Relaxed crystal structures

KCoBr3 (P63/mmc), relaxed in r2SCAN+rVV10:
{"group": "P6_3/mmc", "cell": {"a": 7.214, "c": 6.169}, "sites": [["K", "2c", "1/3", "2/3", 0.25], ["Co", "2a", 0, 0, 0], ["Br", "6h", 0.8352, 0.6704, 0.25]]}

CsNbBr3 (P63/mmc), relaxed in HSE06:
{"group": "P6_3/mmc", "cell": {"a": 7.931, "c": 6.138}, "sites": [["Cs", "2c", "1/3", "2/3", 0.25], ["Nb", "2a", 0, 0, 0], ["Br", "6h", 0.8366, 0.6732, 0.25]]}

RbNbBr3 (P63/mmc), relaxed in r2SCAN+rVV10:
{"group": "P6_3/mmc", "cell": {"a": 7.649, "c": 5.897}, "sites": [["Rb", "2c", "1/3", "2/3", 0.25], ["Nb", "2a", 0, 0, 0], ["Br", "6h", 0.8275, 0.655, 0.25]]}

InVBr3 (Cmcm), relaxed in r2SCAN+rVV10:
{"group": "Cmcm", "cell": {"a": 7.311, "b": 12.659, "c": 6.16}, "sites": [["In", "4c", 0, 0.297, 0.25], ["V", "4a", 0, 0, 0], ["Br", "4c", 0, 0.8326, 0.25], ["Br", "8g", 0.2474, 0.0854, 0.25]]}
